Relaxed structures: KGeAsCl2

In KGeAsCl2 at 1.5 GPa, every Cl atom was replaced by F, Br or I. Each began in the structure of KGeAsCl2, and the atoms and the lattice relaxed at 1.5 GPa within its symmetry.

KGeAsF2 (P-6m2), at 1.5 GPa, relaxed in PBE (Quantum ESPRESSO):
{"group": "P-6m2", "cell": {"a": 4.204, "c": 6.733}, "sites": [["As", "1a", 0, 0, 0], ["F", "2h", "1/3", "2/3", 0.2954], ["Ge", "1c", "1/3", "2/3", 0], ["K", "1f", "2/3", "1/3", 0.5]]}

KGeAsBr2 (P-6m2), at 1.5 GPa, relaxed in PBE (Quantum ESPRESSO):
{"group": "P-6m2", "cell": {"a": 4.41, "c": 9.291}, "sites": [["As", "1a", 0, 0, 0], ["Br", "2h", "1/3", "2/3", 0.2937], ["Ge", "1c", "1/3", "2/3", 0], ["K", "1f", "2/3", "1/3", 0.5]]}

KGeAsI2 (P-6m2), at 1.5 GPa, relaxed in PBE (Quantum ESPRESSO):
{"group": "P-6m2", "cell": {"a": 4.478, "c": 10.17}, "sites": [["As", "1a", 0, 0, 0], ["Ge", "1c", "1/3", "2/3", 0], ["I", "2h", "1/3", "2/3", 0.2874], ["K", "1f", "2/3", "1/3", 0.5]]}
